Relaxed structures: R-3m CuAlO2(01-12) on Pnma GeS(100)

5 cells of CuAlO2(01-12) on 5 of GeS(100), with [01-1-1] along [011]; the film is strained by −1.6% and −3.2% in the plane and +2.0% along its normal. The learned potential PET-MAD placed the film on the substrate, for up to three pairs of terminations. DFT then relaxed up to 6 Å on each side of the interface, with the rest of the substrate held and the rest of the film rigid, and the same atoms of each slab alone.

The interface (40 Al, 40 Cu, 50 Ge, 80 O and 50 S atoms), relaxed in r2SCAN+rVV10:
260
Lattice="3.6021 4.4093 0 -10.8062 8.8186 0 0 0 57.6" pbc="T T F"
Ge -0.901 2.646 6.639
Ge -8.105 7.055 6.639
Ge -4.503 7.055 6.639
Ge -0.901 7.055 6.639
Ge -8.105 11.464 6.639
S -2.699 4.247 6.95
S 0.903 4.247 6.95
S -9.903 8.656 6.95
S -6.301 8.656 6.95
S -2.699 8.656 6.95
S -0.897 2.056 8.981
S -4.499 6.465 8.981
S -0.897 6.465 8.981
S -8.101 10.875 8.981
S -4.499 10.875 8.981
Ge -2.698 4.867 9.282
Ge 0.904 4.867 9.282
Ge -9.902 9.276 9.282
Ge -6.3 9.276 9.282
Ge -2.698 9.276 9.282
Ge -4.503 3.83 12.004
Ge -0.9 3.83 12.004
Ge 2.702 3.83 12.004
Ge -8.105 8.239 12.004
Ge -4.503 8.239 12.004
S -2.702 2.235 12.299
S 0.901 2.235 12.299
S -6.304 6.644 12.299
S -2.702 6.644 12.299
S -6.304 11.054 12.299
S -4.503 4.44 14.369
S -0.9 4.44 14.369
S 2.702 4.44 14.369
S -8.105 8.849 14.369
S -4.503 8.849 14.369
Ge 0.9 1.626 14.665
Ge -6.304 6.035 14.665
Ge -2.702 6.035 14.665
Ge 0.9 6.035 14.665
Ge -6.304 10.444 14.665
Ge -0.9 2.784 17.263
Ge -8.105 7.193 17.263
Ge -4.503 7.193 17.263
Ge -0.901 7.193 17.263
Ge -8.105 11.602 17.263
S -2.702 4.379 17.559
S 0.901 4.379 17.559
S -9.906 8.788 17.559
S -6.304 8.788 17.559
S -2.702 8.788 17.559
S -0.9 2.174 19.629
S -4.503 6.584 19.629
S -0.9 6.584 19.629
S -8.105 10.993 19.629
S -4.503 10.993 19.629
Ge -2.702 4.988 19.924
Ge 0.9 4.988 19.924
Ge -9.906 9.398 19.924
Ge -6.304 9.398 19.924
Ge -2.702 9.398 19.924
Ge -4.503 3.83 22.523
Ge -0.9 3.83 22.523
Ge 2.702 3.83 22.523
Ge -8.105 8.239 22.523
Ge -4.503 8.239 22.523
S -2.702 2.235 22.818
S 0.901 2.235 22.818
S -6.304 6.644 22.818
S -2.702 6.644 22.818
S -6.304 11.054 22.818
S -4.503 4.44 24.888
S -0.9 4.44 24.888
S 2.702 4.44 24.888
S -8.105 8.849 24.888
S -4.503 8.849 24.888
Ge 0.9 1.626 25.183
Ge -6.304 6.035 25.183
Ge -2.702 6.035 25.183
Ge 0.9 6.035 25.183
Ge -6.304 10.444 25.183
Ge -8.077 11.553 27.822
Ge -0.867 2.788 27.874
Ge -4.518 7.059 27.867
Ge -0.883 7.131 27.94
Ge -8.143 7.049 27.987
S 0.956 4.391 28.107
S -6.338 8.633 28.073
S -2.693 4.328 28.196
S -9.88 8.694 28.257
S -2.726 8.674 28.284
S -8.076 10.931 30.138
S -0.842 2.232 30.24
S -4.545 6.495 30.219
S -0.847 6.485 30.297
Ge 0.998 4.944 30.439
S -4.552 10.79 30.42
Ge -6.412 9.161 30.477
Ge -2.711 4.928 30.603
Ge -2.687 9.307 30.603
Ge -9.877 9.467 30.599
O -2.706 6.532 32.941
O -4.858 8.337 32.939
O -6.999 10.072 32.936
O 1.611 2.969 32.979
O -0.57 4.747 32.967
Cu 0.503 1.611 33.456
Cu -1.669 3.386 33.47
Cu -3.807 5.176 33.483
Cu -5.955 6.974 33.478
Al -3.163 8.179 33.52
Cu -8.123 8.719 33.477
Al 1.115 4.586 33.575
Al -1.028 6.38 33.568
Al -5.314 9.949 33.579
Al -7.509 11.675 33.578
O 2.98 4.68 34.01
O 0.827 6.434 33.998
O -1.313 8.219 34.003
O -3.463 10.018 34.016
O -5.642 11.771 34.019
O 0.9 4.33 35.398
O -1.259 6.102 35.388
O -3.411 7.877 35.361
O -5.567 9.64 35.387
O -7.731 11.386 35.394
Cu -0.201 2.986 35.946
Al 2.693 4.321 35.916
Cu -2.358 4.753 35.937
Al 0.532 6.086 35.913
Cu -4.509 6.527 35.921
Al -1.627 7.857 35.906
Cu -6.668 8.289 35.936
Al -3.773 9.624 35.909
Cu -8.835 10.045 35.945
Al -5.939 11.388 35.919
O -1.297 1.643 36.484
O -3.454 3.409 36.483
O -5.605 5.181 36.485
O -7.768 6.947 36.489
O -9.94 8.706 36.488
O 2.356 3.905 37.762
O 0.193 5.67 37.761
O -1.968 7.435 37.757
O -4.126 9.197 37.756
O -6.287 10.961 37.761
Cu 1.256 2.558 38.33
Cu -0.905 4.322 38.33
Al 1.975 5.646 38.33
Cu -3.067 6.086 38.33
Al -0.186 7.41 38.33
Cu -5.228 7.849 38.33
Al -2.347 9.174 38.33
Cu -7.389 9.613 38.33
Al -4.509 10.938 38.33
Al -6.67 12.701 38.33
O 0.157 1.224 38.884
O -2.004 2.987 38.884
O -4.165 4.751 38.884
O -6.326 6.515 38.884
O -8.488 8.278 38.884
O 1.688 5.29 40.182
O -0.473 7.054 40.182
O -2.634 8.818 40.182
O -4.795 10.582 40.182
O -6.957 12.345 40.182
Al -0.128 0.867 40.736
Al -2.289 2.631 40.736
Cu 0.594 3.952 40.736
Al -4.45 4.395 40.736
Cu -1.568 5.716 40.736
Al -6.612 6.159 40.736
Cu -3.729 7.48 40.736
Al -8.773 7.922 40.736
Cu -5.89 9.243 40.736
Cu -8.051 11.007 40.736
O -0.505 2.618 41.289
O -2.666 4.381 41.289
O -4.827 6.145 41.289
O -6.989 7.909 41.289
O -9.15 9.672 41.289
O -0.415 0.511 42.588
O -2.576 2.275 42.588
O -4.737 4.039 42.588
O -6.898 5.803 42.588
O -9.06 7.566 42.588
Al -0.79 2.261 43.141
Cu 2.093 3.583 43.141
Al -2.951 4.025 43.141
Cu -0.069 5.346 43.141
Al -5.113 5.789 43.141
Cu -2.23 7.11 43.141
Al -7.274 7.553 43.141
Cu -4.391 8.874 43.141
Al -9.435 9.316 43.141
Cu -6.552 10.637 43.141
O 0.994 2.248 43.694
O -1.167 4.011 43.694
O -3.328 5.775 43.694
O -5.49 7.539 43.694
O -7.651 9.303 43.694
O -1.077 1.905 44.993
O -3.238 3.669 44.993
O -5.399 5.433 44.993
O -7.561 7.197 44.993
O -9.722 8.96 44.993
Al 0.709 1.892 45.546
Al -1.452 3.655 45.546
Cu 1.43 4.977 45.546
Al -3.614 5.419 45.546
Cu -0.731 6.74 45.546
Al -5.775 7.183 45.546
Cu -2.892 8.504 45.546
Al -7.936 8.947 45.546
Cu -5.053 10.268 45.546
Cu -7.215 12.031 45.546
O 0.329 3.632 46.109
O -1.832 5.395 46.109
O -3.994 7.159 46.109
O -6.155 8.923 46.109
O -8.316 10.687 46.109
O 0.379 1.489 47.387
O -1.782 3.252 47.387
O -3.944 5.016 47.387
O -6.105 6.78 47.387
O -8.266 8.543 47.387
Cu 2.889 4.555 47.937
Cu 0.727 6.319 47.937
Cu -1.434 8.082 47.937
Cu -3.595 9.846 47.937
Cu -5.756 11.61 47.937
Al -0.009 3.218 47.962
Al -2.171 4.982 47.962
Al -4.332 6.745 47.962
Al -6.493 8.509 47.962
Al -8.654 10.273 47.962
O 1.786 3.209 48.476
O -0.376 4.973 48.476
O -2.537 6.737 48.476
O -4.698 8.5 48.476
O -6.859 10.264 48.476
O -0.302 2.86 49.872
O -2.464 4.624 49.872
O -4.625 6.388 49.872
O -6.786 8.151 49.872
O -8.947 9.915 49.872
Al 1.571 2.946 50.303
Al -0.591 4.71 50.303
Al -2.752 6.474 50.303
Al -4.913 8.238 50.303
Al -7.074 10.001 50.303
Cu -1.42 1.487 50.387
Cu -3.581 3.251 50.387
Cu -5.742 5.015 50.387
Cu -7.904 6.778 50.387
Cu -10.065 8.542 50.387
O 1.077 4.545 50.949
O -1.085 6.309 50.949
O -3.246 8.073 50.949
O -5.407 9.836 50.949
O -7.568 11.6 50.949

The strained slab of R-3m CuAlO2(01-12) alone (40 Al, 40 Cu and 80 O atoms), relaxed in r2SCAN+rVV10:
160
Lattice="3.6021 4.4093 0 -10.8062 8.8186 0 0 0 32" pbc="T T F"
O 1.635 3.025 6.987
O -0.526 4.789 6.987
O -2.687 6.553 6.987
O -4.848 8.317 6.987
O -7.01 10.08 6.987
Cu 0.534 1.678 7.565
Cu -1.627 3.441 7.565
Al 1.139 4.623 7.636
Cu -3.788 5.205 7.565
Al -1.022 6.387 7.636
Cu -5.949 6.969 7.565
Al -3.184 8.151 7.636
Cu -8.111 8.732 7.565
Al -5.345 9.914 7.636
Al -7.506 11.678 7.636
O 3.013 4.714 8.065
O 0.852 6.478 8.065
O -1.309 8.241 8.065
O -3.47 10.005 8.065
O -5.632 11.769 8.065
O 0.921 4.356 9.452
O -1.24 6.12 9.452
O -3.401 7.883 9.452
O -5.562 9.647 9.452
O -7.724 11.411 9.452
Cu -0.179 3.009 10.002
Al 2.716 4.348 9.972
Cu -2.34 4.773 10.002
Al 0.554 6.112 9.972
Cu -4.501 6.537 10.002
Al -1.607 7.876 9.972
Cu -6.662 8.3 10.002
Al -3.768 9.639 9.972
Cu -8.823 10.064 10.002
Al -5.93 11.403 9.972
O -1.277 1.667 10.547
O -3.438 3.431 10.547
O -5.599 5.194 10.547
O -7.761 6.958 10.547
O -9.922 8.722 10.547
O 2.372 3.926 11.821
O 0.21 5.689 11.821
O -1.951 7.453 11.821
O -4.112 9.217 11.821
O -6.273 10.98 11.821
Cu 1.272 2.578 12.392
Cu -0.889 4.342 12.392
Al 1.991 5.666 12.392
Cu -3.05 6.106 12.392
Al -0.17 7.43 12.392
Cu -5.212 7.869 12.392
Al -2.331 9.194 12.392
Cu -7.373 9.633 12.392
Al -4.492 10.957 12.392
Al -6.654 12.721 12.392
O 0.174 1.243 12.945
O -1.988 3.007 12.945
O -4.149 4.771 12.945
O -6.31 6.534 12.945
O -8.471 8.298 12.945
O 1.705 5.31 14.244
O -0.457 7.074 14.244
O -2.618 8.838 14.244
O -4.779 10.601 14.244
O -6.94 12.365 14.244
Al -0.112 0.887 14.797
Al -2.273 2.651 14.797
Cu 0.61 3.972 14.797
Al -4.434 4.415 14.797
Cu -1.551 5.736 14.797
Al -6.595 6.178 14.797
Cu -3.713 7.5 14.797
Al -8.757 7.942 14.797
Cu -5.874 9.263 14.797
Cu -8.035 11.027 14.797
O -0.489 2.637 15.35
O -2.65 4.401 15.35
O -4.811 6.165 15.35
O -6.972 7.929 15.35
O -9.134 9.692 15.35
O -0.398 0.531 16.649
O -2.56 2.295 16.649
O -4.721 4.059 16.649
O -6.882 5.822 16.649
O -9.043 7.586 16.649
Al -0.774 2.281 17.202
Cu 2.109 3.603 17.202
Al -2.935 4.045 17.202
Cu -0.052 5.366 17.202
Al -5.096 5.809 17.202
Cu -2.214 7.13 17.202
Al -7.258 7.572 17.202
Cu -4.375 8.894 17.202
Al -9.419 9.336 17.202
Cu -6.536 10.657 17.202
O 1.01 2.268 17.756
O -1.151 4.031 17.756
O -3.312 5.795 17.756
O -5.473 7.559 17.756
O -7.635 9.322 17.756
O -1.061 1.925 19.054
O -3.222 3.689 19.054
O -5.383 5.453 19.054
O -7.545 7.216 19.054
O -9.706 8.98 19.054
Al 0.725 1.912 19.608
Al -1.436 3.675 19.608
Cu 1.447 4.997 19.608
Al -3.598 5.439 19.608
Cu -0.715 6.76 19.608
Al -5.759 7.203 19.608
Cu -2.876 8.524 19.608
Al -7.92 8.966 19.608
Cu -5.037 10.288 19.608
Cu -7.198 12.051 19.608
O 0.345 3.652 20.171
O -1.816 5.415 20.171
O -3.977 7.179 20.171
O -6.138 8.943 20.171
O -8.3 10.706 20.171
O 0.395 1.508 21.448
O -1.766 3.272 21.448
O -3.928 5.036 21.448
O -6.089 6.8 21.448
O -8.25 8.563 21.448
Al 0.007 3.238 22.023
Cu 2.905 4.575 21.998
Al -2.154 5.002 22.023
Cu 0.744 6.339 21.998
Al -4.316 6.765 22.023
Cu -1.418 8.102 21.998
Al -6.477 8.529 22.023
Cu -3.579 9.866 21.998
Al -8.638 10.293 22.023
Cu -5.74 11.63 21.998
O 1.802 3.229 22.538
O -0.36 4.993 22.538
O -2.521 6.757 22.538
O -4.682 8.52 22.538
O -6.843 10.284 22.538
O -0.286 2.88 23.933
O -2.447 4.644 23.933
O -4.609 6.407 23.933
O -6.77 8.171 23.933
O -8.931 9.935 23.933
Cu -1.404 1.507 24.449
Al 1.587 2.966 24.364
Cu -3.565 3.271 24.449
Al -0.574 4.73 24.364
Cu -5.726 5.035 24.449
Al -2.736 6.494 24.364
Cu -7.888 6.798 24.449
Al -4.897 8.257 24.364
Cu -10.049 8.562 24.449
Al -7.058 10.021 24.364
O 1.093 4.565 25.01
O -1.069 6.329 25.01
O -3.23 8.092 25.01
O -5.391 9.856 25.01
O -7.552 11.62 25.01
